Relaxed point defects in CdHgTeSe (I212121)

Each is one defect in a periodic cell, named by the atoms that it adds and removes. Nearby atoms may have rearranged, and its site needn't be the most stable one. Unless it was free, the lattice is the bulk crystal's, which may come from another functional.

Cd in place of one Se atom (Cd13Hg12Se11Te12, charge +4), relaxed in r2SCAN+rVV10:
48
Lattice="9.4955 3.1615 6.3064 9.4955 -3.1615 -6.3064 0 12.6462 0" pbc="T T T"
Te 9.593 -1.6 -4.652
Te 9.525 4.701 -4.613
Cd 7.661 -0.117 -3.415
Cd 11.484 3.246 -3.319
Cd 4.937 3.163 -3.229
Cd 7.793 6.278 -3.091
Cd 14.043 6.281 -3.096
Cd 11.243 9.485 -3.072
Cd 13.982 0.046 -3.045
Te 15.882 1.528 -1.652
Te 3.206 1.609 -1.658
Te 9.452 1.611 -1.732
Se 6.271 4.75 -1.591
Te 9.563 7.841 -1.577
Te 15.851 7.765 -1.558
Se 6.129 11.098 -1.631
Se 12.67 4.691 -1.518
Te 3.267 7.94 -1.451
Se 12.783 10.938 -1.522
Hg 11.509 0.258 -0.428
Hg 7.488 9.17 -0.446
Cd 7.656 0.074 -0.25
Hg 1.557 3.184 -0.054
Hg 14.332 3.196 -0.071
Hg 8.028 3.59 -0.083
Hg 17.488 12.656 0.032
Hg 11.132 6.194 0.051
Hg 17.508 6.221 0.112
Hg 1.537 9.518 0.072
Hg 14.454 9.509 0.119
Hg 4.864 6.217 0.163
Hg 4.366 12.651 0.212
Se 3.193 4.643 1.521
Se 15.801 4.744 1.51
Te 12.701 1.606 1.616
Te 6.385 1.687 1.599
Se 9.606 4.713 1.627
Te 12.682 7.928 1.581
Se 15.994 11.05 1.577
Te 6.385 7.933 1.724
Se 3.093 10.987 1.694
Cd 14.277 12.406 2.938
Cd 8.139 6.266 3.131
Cd 10.965 3.115 3.197
Cd 11.339 9.112 3.648
Cd 7.69 13.027 3.684
Se 9.435 7.847 4.785
Se 9.594 14.266 4.837

Cd in place of one Se atom (Cd13Hg12Se11Te12, charge -2), loosely relaxed in r2SCAN+rVV10:
48
Lattice="9.4955 3.1615 6.3064 9.4955 -3.1615 -6.3064 0 12.6462 0" pbc="T T T"
Te 9.532 4.769 -4.758
Te 9.436 -1.501 -4.62
Cd 7.744 6.32 -3.188
Cd 14.083 6.262 -3.226
Cd 11.202 9.398 -3.24
Cd 7.663 0.157 -3.094
Cd 11.161 3.145 -3.098
Se 13.216 10.695 -2.085
Se 6.062 11.09 -1.89
Te 3.196 7.862 -1.666
Te 9.635 1.382 -1.563
Te 3.149 1.564 -1.575
Te 15.785 1.68 -1.566
Se 6.32 4.689 -1.629
Se 12.598 4.811 -1.59
Te 9.416 7.936 -1.646
Te 15.691 7.781 -1.441
Hg 8.099 3.225 -0.179
Hg 11.567 11.535 -0.204
Hg 1.715 9.609 -0.055
Hg 7.846 9.976 -0.119
Hg 4.817 6.211 0.004
Hg 11.106 6.398 0.016
Hg 4.959 12.624 -0.005
Hg 17.372 12.639 0.044
Hg 1.605 3.231 0.062
Hg 14.142 3.36 0.144
Hg 17.425 6.15 0.056
Hg 14.162 9.437 0.242
Te 12.348 1.595 1.265
Cd 9.421 11.544 1.281
Se 9.478 4.802 1.549
Te 6.366 7.966 1.483
Se 3.256 11.091 1.491
Te 6.684 1.47 1.61
Se 3.184 4.771 1.584
Se 15.759 11.109 1.585
Se 15.7 4.892 1.656
Te 12.26 8.202 1.839
Cd 14.06 12.765 2.864
Cd 4.848 3.218 2.95
Cd 10.918 3.169 3.096
Cd 8.008 6.368 3.108
Cd 14.129 6.498 3.114
Cd 10.231 10.151 3.555
Cd 8.187 12.391 3.569
Se 9.486 7.88 4.735
Se 9.508 14.319 4.822

Cd in place of one Se atom (Cd13Hg12Se11Te12, charge -1, atomic moments summing to 0.6 μB), relaxed in r2SCAN+rVV10:
48
Lattice="9.4955 3.1615 6.3064 9.4955 -3.1615 -6.3064 0 12.6462 0" pbc="T T T"
Te 9.513 4.775 -4.901
Te 9.473 -1.524 -4.603
Cd 11.302 3.273 -3.317
Cd 7.694 6.21 -3.274
Cd 7.591 0.121 -3.24
Cd 11.286 9.421 -3.236
Te 9.452 1.726 -1.882
Te 9.575 7.704 -1.821
Se 6.212 11.044 -1.803
Se 12.772 11.029 -1.761
Te 3.183 1.552 -1.593
Te 15.838 1.605 -1.646
Se 6.315 4.696 -1.589
Se 12.673 4.797 -1.639
Te 3.22 7.849 -1.592
Te 15.611 7.902 -1.379
Hg 8.25 9.795 -0.497
Hg 10.805 12.3 -0.44
Hg 7.995 3.216 -0.012
Hg 14.114 3.167 -0.027
Hg 1.772 9.683 -0.041
Hg 4.962 12.617 -0.036
Hg 1.68 3.205 0.102
Hg 17.265 6.118 0.088
Hg 4.931 6.298 0.092
Hg 11.226 6.34 0.058
Hg 17.374 12.646 0.089
Hg 13.962 9.587 0.203
Te 12.394 1.466 1.362
Te 6.558 8.106 1.44
Se 9.524 4.79 1.544
Se 3.338 11.107 1.534
Cd 9.321 11.216 1.499
Se 3.31 4.73 1.581
Se 15.528 4.812 1.596
Se 15.761 11.073 1.562
Te 6.695 1.349 1.686
Te 12.217 8.215 1.873
Cd 4.821 3.049 3.021
Cd 14.178 12.69 2.968
Cd 10.945 3.155 3.08
Cd 8.048 6.384 3.079
Cd 14.145 6.53 3.126
Cd 4.722 9.438 3.089
Cd 8.255 12.39 3.744
Cd 10.26 9.993 3.765
Se 9.415 7.783 4.889
Se 9.555 14.369 4.852

Cd in place of one Te atom (Cd13Hg12Se12Te11, charge +4), relaxed in r2SCAN+rVV10:
48
Lattice="9.4955 3.1615 6.3064 9.4955 -3.1615 -6.3064 0 12.6462 0" pbc="T T T"
Te 9.611 4.798 -4.575
Cd 14.002 -0.16 -3.26
Cd 14.067 6.192 -3.207
Cd 11.239 3.057 -3.139
Cd 7.746 6.298 -3.139
Cd 4.752 3.263 -2.99
Cd 4.848 9.451 -3.043
Cd 7.276 0.293 -2.802
Cd 11.613 9.188 -2.808
Te 9.524 1.417 -1.696
Te 9.461 7.946 -1.653
Te 15.721 7.937 -1.708
Te 15.902 1.535 -1.609
Se 6.392 4.7 -1.565
Se 12.631 4.693 -1.615
Te 3.274 1.391 -1.508
Te 3.237 7.778 -1.498
Se 6.304 10.976 -1.486
Se 12.71 11.099 -1.478
Hg 2.054 3.522 -0.353
Cd 17.104 3.643 -0.24
Hg 17.133 12.053 -0.248
Hg 8.036 3.187 -0.126
Hg 11.051 6.241 -0.114
Hg 13.907 3.119 0.024
Hg 17.427 6.763 0.02
Hg 1.657 9.501 -0.022
Hg 7.989 9.567 0.045
Hg 4.959 6.195 0.081
Hg 14.26 9.519 0.097
Hg 11.002 12.483 0.058
Hg 4.956 12.491 0.277
Se 9.6 4.653 1.457
Se 3.246 4.754 1.601
Se 15.672 4.8 1.563
Te 12.615 7.835 1.582
Se 3.196 11.016 1.576
Se 9.455 11.059 1.644
Te 12.591 1.448 1.698
Te 6.482 1.662 1.658
Te 6.438 7.894 1.659
Se 15.775 11.046 1.677
Cd 8.237 6.236 2.954
Cd 11.067 9.608 3.047
Cd 10.949 3.209 3.145
Cd 8.125 12.669 3.227
Se 9.551 7.899 4.733
Se 9.614 14.215 4.762

Cd in place of one Te atom (Cd13Hg12Se12Te11, charge -2), loosely relaxed in r2SCAN+rVV10:
48
Lattice="9.4955 3.1615 6.3064 9.4955 -3.1615 -6.3064 0 12.6462 0" pbc="T T T"
Hg 9.003 9.109 -5.344
Te 9.516 4.796 -4.733
Cd 9.656 -1.08 -4.112
Cd 11.285 3.147 -3.253
Cd 4.902 3.12 -3.196
Cd 7.604 6.279 -3.221
Cd 10.992 9.197 -3.193
Cd 4.922 9.442 -3.245
Cd 14.094 6.317 -3.149
Cd 7.539 0.086 -2.966
Cd 14.239 0.16 -3.028
Se 12.509 11.036 -1.859
Te 3.094 1.645 -1.666
Te 3.197 7.852 -1.67
Te 9.439 1.725 -1.62
Se 6.247 4.734 -1.576
Se 12.671 4.711 -1.584
Te 15.807 7.942 -1.628
Te 9.397 7.685 -1.491
Se 6.162 11.044 -1.504
Te 16.168 1.314 -1.309
Hg 14.41 3.151 -0.27
Hg 11.134 -0.023 -0.183
Hg 1.553 9.578 -0.221
Hg 14.184 9.757 -0.156
Hg 1.003 3.12 -0.083
Hg 7.91 9.606 -0.067
Hg 4.588 0.023 0.026
Hg 7.919 3.358 0.049
Hg 17.463 6.241 -0.027
Hg 11.157 6.132 0.141
Hg 4.687 6.203 0.119
Se 9.496 11.168 1.403
Te 12.724 1.581 1.478
Se 15.823 4.741 1.501
Te 12.738 7.971 1.522
Se 15.863 11.099 1.453
Te 6.297 1.621 1.599
Se 3.182 4.639 1.599
Te 6.335 7.903 1.607
Se 3.119 10.979 1.55
Se 9.504 4.747 1.693
Cd 10.929 9.589 2.958
Cd 10.996 3.061 3.132
Cd 8.058 12.643 3.08
Cd 7.939 6.25 3.253
Se 9.398 8.106 4.451
Se 9.418 14.255 4.647

Cd in place of one Te atom (Cd13Hg12Se12Te11, charge -1, atomic moments summing to 0.6 μB), relaxed in r2SCAN+rVV10:
48
Lattice="9.4955 3.1615 6.3064 9.4955 -3.1615 -6.3064 0 12.6462 0" pbc="T T T"
Hg 8.908 9.117 -5.286
Te 9.505 4.804 -4.718
Cd 9.685 -1.002 -4.287
Cd 11.061 9.183 -3.274
Cd 4.827 3.154 -3.177
Cd 11.241 3.161 -3.219
Cd 7.597 6.289 -3.205
Cd 14.084 6.29 -3.168
Cd 14.235 0.097 -3.029
Cd 7.514 0.199 -3.038
Se 12.497 11.014 -1.856
Te 3.177 7.856 -1.678
Te 15.797 7.928 -1.653
Te 3.072 1.607 -1.621
Te 9.471 1.634 -1.607
Se 6.261 4.705 -1.58
Se 12.646 4.726 -1.586
Se 6.252 11.051 -1.603
Te 9.414 7.741 -1.547
Te 16.14 1.307 -1.302
Hg 14.352 3.127 -0.29
Hg 1.531 9.571 -0.227
Hg 14.198 9.714 -0.161
Hg 7.903 9.595 -0.051
Hg 11.132 12.524 -0.091
Hg 7.919 3.311 0.024
Hg 1.393 3.371 -0.032
Hg 4.741 6.25 0.04
Hg 17.394 6.294 0.031
Hg 4.681 12.62 -0.008
Hg 11.116 6.167 0.106
Te 12.687 1.588 1.495
Se 15.719 4.767 1.487
Te 12.692 7.975 1.523
Se 3.166 10.958 1.487
Se 9.477 11.11 1.483
Se 15.836 11.085 1.459
Te 6.312 1.597 1.593
Se 3.256 4.74 1.626
Se 9.491 4.734 1.644
Te 6.368 7.899 1.615
Cd 10.888 9.507 3.04
Cd 14.394 12.61 3.05
Cd 10.937 3.059 3.131
Cd 8.081 12.659 3.12
Cd 7.95 6.21 3.249
Se 9.383 8.022 4.6
Se 9.387 14.291 4.709

Hg in place of one Te atom (Cd32Hg33Se32Te31, charge +2), relaxed in r2SCAN+rVV10:
128
Lattice="0 -12.6462 -12.6127 0 12.6462 -12.6127 12.6607 0 -12.6127" pbc="T T T"
Te 12.62 -1.546 -33.159
Se 9.487 1.547 -33.101
Hg 11.082 0.103 -31.452
Te 9.488 -1.597 -29.929
Te 9.512 4.726 -29.941
Cd 11.257 -3.154 -28.384
Cd 7.765 0.007 -28.383
Cd 11.24 3.168 -28.356
Te 9.494 -4.73 -26.86
Se 12.623 -7.873 -26.792
Se 6.353 -1.589 -26.817
Te 3.142 1.504 -26.8
Te 9.511 1.565 -26.839
Hg 7.958 3.276 -25.26
Hg 11.073 -6.3 -25.184
Hg 7.94 -3.064 -25.212
Hg 4.88 -0.091 -25.19
Hg 11.093 -0.094 -25.209
Hg 11.068 6.2 -25.245
Se 9.49 -7.904 -23.705
Se 3.172 -1.574 -23.711
Se 9.505 4.739 -23.651
Te 6.33 -4.739 -23.64
Se 9.506 -1.58 -23.649
Hg 0.002 1.581 -23.625
Te 6.384 1.613 -23.618
Se 3.22 4.786 -23.61
Te 6.338 7.903 -23.582
Te 12.641 7.864 -23.612
Se 9.441 11.028 -23.606
Cd 8.066 -6.317 -22.089
Cd 4.592 -3.158 -22.094
Cd 8.093 -0.005 -22.065
Cd 4.636 3.153 -22.068
Cd 10.927 3.155 -22.078
Cd 8.099 6.311 -22.062
Cd 10.922 9.446 -22.074
Cd 10.906 -3.151 -22.049
Cd 10.698 -9.285 -21.876
Cd 1.959 -0.193 -21.883
Te 6.329 -7.896 -20.539
Se 9.495 -4.757 -20.507
Se 3.174 -4.729 -20.512
Te 6.343 -1.591 -20.544
Se 3.186 1.607 -20.491
Se 9.505 1.584 -20.505
Te 0.054 4.696 -20.545
Te 6.352 4.742 -20.518
Se 3.165 7.901 -20.489
Se 9.507 7.895 -20.487
Hg 7.872 -9.564 -18.893
Hg 4.749 -6.222 -18.911
Hg 11.078 -6.247 -18.939
Hg 7.922 -3.261 -18.907
Hg 1.599 -3.244 -18.932
Hg 4.804 0.069 -18.894
Hg 11.069 0.068 -18.948
Hg 7.943 3.065 -18.913
Hg 4.77 6.424 -18.926
Hg 11.098 6.396 -18.917
Hg 7.911 9.375 -18.921
Hg 1.601 3.046 -18.836
Se 0.005 -4.724 -17.37
Se 12.659 1.585 -17.395
Se 6.314 -11.078 -17.339
Te 3.167 -7.902 -17.306
Se 6.336 -4.743 -17.348
Te 3.162 -1.569 -17.324
Te 9.506 -1.578 -17.309
Se 0.007 1.577 -17.313
Se 6.358 1.587 -17.338
Te 9.513 4.739 -17.299
Te 3.186 4.757 -17.317
Se 6.335 7.903 -17.34
Te 3.158 11.071 -17.298
Cd 4.878 -9.516 -15.756
Cd 1.414 -6.303 -15.787
Cd 7.757 -6.338 -15.786
Cd 4.917 -3.151 -15.781
Cd 11.253 -3.178 -15.788
Cd 7.794 0.028 -15.752
Cd 4.913 3.156 -15.772
Cd 11.288 3.152 -15.806
Cd 1.412 6.314 -15.776
Cd 7.757 6.318 -15.772
Cd 4.917 9.492 -15.771
Cd 1.434 -0.01 -15.74
Te 3.177 7.891 -14.252
Se 6.33 -7.924 -14.215
Te 9.506 -4.754 -14.241
Te 3.172 -4.741 -14.238
Se 0.001 -1.584 -14.19
Se 6.347 -1.568 -14.211
Te 3.172 1.589 -14.229
Te 9.525 1.655 -14.179
Se 0.015 4.738 -14.192
Se 6.321 4.752 -14.205
Se 0.046 11.038 -14.184
Hg 1.904 -9.054 -12.893
Hg 10.766 -0.44 -12.891
Hg 4.822 -6.362 -12.652
Hg 7.864 -3.134 -12.656
Hg 1.612 -3.049 -12.634
Hg 4.723 -0.123 -12.643
Hg 1.587 3.244 -12.604
Hg 7.79 3.254 -12.571
Hg 4.732 6.224 -12.603
Hg 1.598 9.46 -12.578
Te 0.021 -4.694 -10.996
Se 3.168 -1.582 -11.039
Te 0.009 1.579 -11.007
Te 6.274 1.559 -11
Se 3.159 4.744 -11.042
Cd 1.733 -6.283 -9.464
Cd 1.75 0.004 -9.464
Cd 8.019 0.019 -9.451
Cd 4.568 -3.156 -9.448
Cd 4.564 3.178 -9.445
Cd 1.758 6.319 -9.448
Te 0.016 -1.584 -7.924
Te 6.323 -1.593 -7.906
Se 3.167 1.575 -7.887
Te 0.005 4.739 -7.927
Hg 1.585 -3.246 -6.299
Hg 4.735 0.086 -6.306
Hg 1.608 3.091 -6.325
Se 0.002 -4.761 -4.757
Cd 1.373 0.014 -3.206

Hg in place of one Se atom (Cd32Hg33Se31Te32, charge +2), relaxed in r2SCAN+rVV10:
128
Lattice="0 -12.6462 -12.6127 0 12.6462 -12.6127 12.6607 0 -12.6127" pbc="T T T"
Hg 10.764 -0.176 -31.878
Se 12.643 -4.792 -29.949
Te 9.489 -1.592 -29.889
Hg 12.658 1.577 -29.942
Cd 11.253 -3.209 -28.377
Cd 7.701 0.014 -28.39
Cd 10.988 3.416 -28.082
Te 9.49 -4.747 -26.832
Se 6.332 -1.584 -26.803
Te 9.49 1.51 -26.795
Se 12.617 -1.638 -26.743
Hg 11.083 -6.438 -25.247
Hg 7.905 -3.078 -25.224
Hg 4.736 -0.096 -25.235
Hg 7.896 3.266 -25.216
Hg 11.065 6.291 -25.167
Hg 11.103 -0.105 -25.112
Te 12.659 -11.062 -23.669
Se 9.491 -7.903 -23.667
Se 3.162 -1.581 -23.662
Se 9.5 4.736 -23.658
Te 12.634 -4.772 -23.61
Te 6.329 -4.742 -23.615
Se 9.483 -1.605 -23.634
Te 6.352 1.551 -23.64
Te 6.338 7.901 -23.627
Cd 10.912 -9.523 -22.153
Cd 8.082 -6.323 -22.087
Cd 4.571 -3.163 -22.087
Cd 10.922 -3.164 -22.053
Cd 1.73 0.033 -22.147
Cd 8.089 0.002 -22.059
Cd 4.629 3.155 -22.123
Cd 10.905 3.175 -22.052
Cd 8.083 6.326 -22.076
Cd 10.933 9.49 -22.086
Se 9.416 -11.009 -20.547
Te 6.322 -7.886 -20.549
Te 12.586 -7.905 -20.543
Se 3.176 -4.747 -20.499
Se 9.487 -4.748 -20.498
Te 0.08 -1.597 -20.535
Te 6.342 -1.607 -20.548
Se 3.238 1.514 -20.544
Se 9.511 1.571 -20.494
Te 6.34 4.728 -20.535
Se 9.512 7.913 -20.508
Hg 1.898 3.325 -19.248
Hg 7.776 -9.586 -18.894
Hg 4.744 -6.243 -18.899
Hg 11.1 -6.126 -18.886
Hg 1.58 -3.369 -18.874
Hg 7.925 -3.251 -18.894
Hg 4.892 0.098 -18.9
Hg 11.098 0.094 -18.909
Hg 7.965 3.089 -18.929
Hg 4.788 6.438 -18.942
Hg 11.067 6.378 -18.949
Hg 7.896 9.37 -18.938
Te 9.501 -7.923 -17.391
Te 3.166 -1.564 -17.388
Se 6.269 -11.085 -17.338
Te 3.163 -7.915 -17.317
Se 6.332 -4.748 -17.347
Te 9.504 -1.571 -17.318
Se 6.384 1.604 -17.333
Te 9.514 4.74 -17.299
Te 3.171 4.767 -17.276
Se 6.338 7.903 -17.333
Te 3.169 11.066 -17.298
Cd 1.434 -6.348 -15.757
Cd 7.764 -6.337 -15.787
Cd 4.903 -3.155 -15.788
Cd 11.233 -3.136 -15.756
Cd 7.774 -0.007 -15.751
Cd 4.944 3.157 -15.777
Cd 11.258 3.152 -15.767
Cd 7.759 6.311 -15.766
Cd 1.397 6.373 -15.76
Cd 4.912 9.488 -15.764
Cd 4.886 -9.478 -15.747
Cd 1.662 -0.255 -15.476
Te 3.159 -11.074 -14.224
Se 0.008 -7.918 -14.195
Se 6.345 -7.909 -14.21
Te 9.502 -4.752 -14.243
Te 3.176 -4.747 -14.244
Se 6.329 -1.587 -14.208
Te 3.181 1.637 -14.184
Te 9.514 1.579 -14.229
Se 6.33 4.742 -14.195
Te 3.179 7.896 -14.223
Se 0.047 4.787 -14.133
Hg 1.61 -9.38 -12.626
Hg 4.767 -6.414 -12.62
Hg 1.612 -3.144 -12.563
Hg 7.915 -3.088 -12.625
Hg 4.781 -0.12 -12.593
Hg 11.068 -0.115 -12.627
Hg 7.935 3.25 -12.639
Hg 4.764 6.232 -12.606
Hg 1.593 9.588 -12.638
Hg 1.577 3.257 -12.515
Se 3.177 -7.905 -11.047
Se 3.168 -1.585 -11.043
Se 9.498 -1.59 -11.05
Te 0.006 1.583 -10.962
Te 6.317 1.612 -11.034
Se 3.184 4.756 -11.024
Te 0.037 7.925 -10.996
Cd 1.737 -6.338 -9.475
Cd 4.59 -3.173 -9.461
Cd 8.036 -0.002 -9.527
Cd 1.762 -0.015 -9.443
Cd 4.577 3.152 -9.446
Cd 1.748 6.316 -9.445
Se 3.158 -4.759 -7.896
Te 0.001 -1.578 -7.92
Te 6.34 -1.575 -7.93
Se 3.16 1.582 -7.883
Te 0.016 4.73 -7.919
Hg 1.617 -3.219 -6.328
Hg 4.716 0.06 -6.333
Hg 1.581 3.058 -6.292
Se 0.021 -4.691 -4.729
Se 0.006 1.578 -4.733
Cd 1.418 0.007 -3.156
Se 0.008 -1.573 -1.585

Te in place of one Hg atom (Cd32Hg31Se32Te33, charge +2), relaxed in r2SCAN+rVV10:
128
Lattice="0 -12.6462 -12.6127 0 12.6462 -12.6127 12.6607 0 -12.6127" pbc="T T T"
Hg 11.06 0.109 -31.518
Se 12.65 -4.702 -29.999
Te 9.477 -1.562 -29.935
Se 12.655 1.56 -29.941
Te 9.512 4.728 -29.928
Cd 11.251 -3.126 -28.404
Cd 7.752 0.049 -28.392
Cd 11.255 3.161 -28.369
Se 12.407 -7.846 -26.871
Te 9.473 -4.708 -26.887
Se 6.343 -1.568 -26.823
Se 12.65 -1.583 -26.795
Te 9.532 1.553 -26.834
Se 6.339 4.708 -26.813
Te 3.204 1.457 -26.701
Hg 8.007 3.27 -25.262
Hg 7.918 -3.074 -25.215
Hg 11.081 -0.117 -25.17
Hg 11.083 6.212 -25.232
Hg 10.888 -6.262 -25.084
Hg 4.97 -0.331 -24.935
Se 9.445 -7.93 -23.627
Te 6.339 -4.752 -23.618
Se 3.131 -1.658 -23.62
Se 9.503 -1.617 -23.631
Te 6.411 1.61 -23.604
Se 9.507 4.74 -23.637
Te 6.335 7.929 -23.587
Te 12.644 7.877 -23.6
Se 3.342 4.756 -23.52
Cd 10.954 -9.442 -22.078
Cd 10.93 -3.198 -22.055
Cd 1.827 0.024 -22.059
Cd 10.908 3.134 -22.063
Cd 8.093 6.323 -22.072
Cd 10.939 9.493 -22.065
Cd 8.038 -6.336 -22.022
Cd 4.588 -3.227 -22.029
Cd 8.104 -0.029 -22.045
Cd 4.705 3.06 -21.913
Te 0 -1.508 -20.573
Se 9.525 -11.035 -20.529
Te 6.286 -7.92 -20.516
Se 3.154 -4.783 -20.471
Se 9.493 -4.762 -20.494
Te 6.335 -1.612 -20.539
Se 9.502 1.561 -20.483
Te 0.034 4.711 -20.502
Te 12.633 4.744 -20.539
Te 6.359 4.784 -20.488
Se 9.495 7.929 -20.511
Se 3.175 1.556 -20.429
Hg 1.59 -3.217 -18.969
Hg 7.91 -9.555 -18.92
Hg 4.737 -6.259 -18.865
Hg 11.071 -6.239 -18.925
Hg 7.907 -3.277 -18.915
Hg 4.779 0.008 -18.873
Hg 11.056 0.024 -18.929
Hg 7.916 3.035 -18.915
Hg 4.736 6.438 -18.889
Hg 11.076 6.435 -18.935
Hg 7.912 9.391 -18.916
Hg 1.59 3.058 -18.831
Se 6.325 1.565 -17.354
Se 12.645 1.575 -17.391
Se 0.006 7.879 -17.358
Se 6.298 -11.032 -17.333
Te 3.1 -7.928 -17.296
Se 6.328 -4.763 -17.342
Te 3.147 -1.608 -17.292
Te 9.478 -1.609 -17.303
Te 3.186 4.745 -17.297
Te 9.455 4.78 -17.349
Se 6.322 7.93 -17.338
Te 3.167 11.122 -17.282
Cd 11.139 3.101 -15.889
Cd 4.852 -9.474 -15.751
Cd 1.332 -6.329 -15.8
Cd 7.756 -6.345 -15.784
Cd 4.877 -3.218 -15.769
Cd 11.216 -3.218 -15.794
Cd 7.706 -0.043 -15.779
Cd 4.917 3.138 -15.767
Cd 1.412 6.305 -15.768
Cd 7.711 6.318 -15.764
Cd 4.891 9.495 -15.762
Cd 1.419 -0.011 -15.747
Te 3.1 -4.783 -14.231
Te 9.483 -4.766 -14.215
Se 6.299 -1.626 -14.206
Te 3.163 1.576 -14.232
Te 9.414 1.608 -14.249
Se 0.007 4.736 -14.188
Se 6.307 4.744 -14.196
Te 3.181 7.873 -14.242
Se 0.02 11 -14.217
Hg 10.878 -0.286 -12.87
Hg 4.862 -6.308 -12.707
Te 1.639 -9.221 -12.642
Hg 7.914 -3.071 -12.626
Hg 1.582 -3.04 -12.614
Hg 4.727 -0.119 -12.642
Hg 1.587 3.241 -12.613
Hg 7.819 3.262 -12.58
Hg 4.743 6.221 -12.575
Hg 1.582 9.46 -12.615
Te 0.037 -11.077 -11.168
Te 0.038 -4.759 -10.999
Se 3.159 -1.585 -11.04
Se 9.491 -1.564 -11.021
Te 0.001 1.583 -11.006
Te 6.287 1.552 -11.01
Se 3.15 4.736 -11.04
Cd 1.734 -0.004 -9.466
Cd 4.562 3.156 -9.468
Cd 1.747 -6.31 -9.385
Cd 4.567 -3.138 -9.438
Cd 8.06 0.04 -9.447
Cd 1.746 6.304 -9.448
Se 3.164 -4.711 -7.85
Te 0.005 -1.597 -7.925
Te 6.34 -1.571 -7.915
Se 3.16 1.566 -7.897
Hg 1.576 3.069 -6.37
Hg 1.57 -3.213 -6.254
Hg 4.762 0.104 -6.32
Cd 1.342 0.015 -3.171

One Hg vacancy (Cd32Hg31Se32Te32, charge -2), relaxed in r2SCAN+rVV10:
127
Lattice="0 -12.6462 -12.6127 0 12.6462 -12.6127 12.6607 0 -12.6127" pbc="T T T"
Hg 11.095 0.089 -31.555
Te 9.511 -1.58 -29.932
Te 9.484 4.744 -29.913
Cd 11.23 -3.185 -28.363
Cd 7.754 -0.004 -28.379
Cd 11.238 3.148 -28.379
Te 9.539 -4.793 -26.793
Se 6.324 -1.577 -26.805
Te 9.482 1.592 -26.82
Hg 4.625 0.023 -25.427
Hg 11.253 -6.591 -25.349
Hg 7.921 -3.083 -25.244
Hg 11.078 -0.105 -25.24
Hg 7.824 3.251 -25.209
Hg 11.073 6.236 -25.202
Se 9.559 -7.905 -23.657
Se 9.497 -1.586 -23.652
Se 3.182 -1.52 -23.664
Se 9.479 4.731 -23.659
Te 12.651 -4.804 -23.621
Te 6.333 -4.738 -23.609
Te 6.274 1.546 -23.632
Cd 11.032 -9.605 -22.187
Cd 1.639 0.126 -22.213
Cd 4.507 3.225 -22.159
Cd 8.107 -6.349 -22.098
Cd 10.93 -3.189 -22.092
Cd 4.56 -3.127 -22.094
Cd 8.058 0.013 -22.091
Cd 10.911 3.166 -22.07
Cd 8.051 6.333 -22.088
Cd 10.925 9.495 -22.076
Te 12.647 -7.909 -20.562
Te 0.031 -1.547 -20.579
Te 6.314 4.716 -20.563
Se 9.526 -11.055 -20.532
Te 6.346 -7.909 -20.537
Se 9.497 -4.752 -20.5
Se 3.173 -4.741 -20.509
Te 6.333 -1.586 -20.526
Te 12.659 -1.592 -20.532
Se 3.161 1.572 -20.541
Se 9.504 1.568 -20.499
Se 9.499 7.9 -20.515
Hg 1.589 3.07 -18.982
Hg 7.926 -9.598 -18.916
Hg 4.737 -6.258 -18.905
Hg 11.097 -6.256 -18.921
Hg 7.915 -3.267 -18.906
Hg 1.576 -3.24 -18.932
Hg 4.721 0.11 -18.945
Hg 11.119 0.11 -18.887
Hg 7.911 3.069 -18.919
Hg 4.756 6.403 -18.939
Hg 11.082 6.411 -18.909
Hg 7.92 9.39 -18.917
Se 0.013 1.585 -17.356
Se 6.318 -11.062 -17.33
Te 3.174 -7.904 -17.273
Se 6.329 -4.755 -17.335
Se 0.009 -4.744 -17.347
Se 12.657 -4.737 -17.335
Te 3.175 -1.589 -17.31
Te 9.502 -1.581 -17.313
Se 6.327 1.57 -17.346
Te 3.162 4.733 -17.323
Te 9.503 4.731 -17.308
Se 6.331 7.898 -17.349
Te 3.147 11.096 -17.281
Cd 1.414 -0.01 -15.768
Cd 4.917 3.168 -15.764
Cd 1.432 6.327 -15.764
Cd 7.773 6.334 -15.757
Cd 4.907 9.49 -15.771
Cd 4.81 -9.61 -15.668
Cd 1.332 -6.385 -15.708
Cd 7.708 -6.359 -15.723
Cd 4.891 -3.195 -15.73
Cd 11.261 -3.134 -15.734
Cd 7.768 0.012 -15.743
Cd 11.285 3.235 -15.685
Se 6.255 -7.915 -14.178
Te 3.176 -4.821 -14.212
Te 9.494 -4.751 -14.232
Se 0.014 -1.604 -14.188
Se 6.334 -1.59 -14.191
Se 12.649 -1.525 -14.178
Te 9.556 1.54 -14.208
Te 3.175 1.567 -14.223
Se -0.001 4.742 -14.194
Se 6.355 4.733 -14.189
Te 3.16 7.917 -14.21
Se 0.206 -8.09 -14.099
Te 2.951 -10.817 -13.997
Hg 1.591 -3.164 -12.61
Hg 7.924 -3.079 -12.583
Hg 4.761 -0.108 -12.582
Hg 1.59 3.25 -12.613
Hg 8.016 3.248 -12.627
Hg 4.767 6.234 -12.622
Hg 1.594 9.671 -12.615
Hg 4.563 -6.613 -12.44
Hg 11.24 0.043 -12.389
Te 0.261 -10.765 -11.258
Se 2.905 -8.135 -11.149
Te 6.285 -4.797 -11.067
Se 9.523 -1.562 -11.057
Se 3.156 -1.605 -11.043
Te 0 1.574 -11.009
Te 6.354 1.596 -11.024
Se 3.175 4.74 -11.04
Te 0.019 7.924 -11.028
Cd 1.821 -6.407 -9.521
Cd 4.597 -3.196 -9.475
Cd 1.754 -0.01 -9.455
Cd 8.087 -0.002 -9.465
Cd 4.594 3.145 -9.456
Cd 1.737 6.326 -9.464
Se 3.153 -4.761 -7.902
Te 6.33 -1.59 -7.932
Se 3.16 1.581 -7.877
Te 0.011 4.729 -7.912
Hg 1.602 -3.25 -6.288
Hg 4.754 0.079 -6.294
Hg 1.584 3.066 -6.232
Se 0.001 1.582 -4.685
Cd 1.52 0.108 -3.023
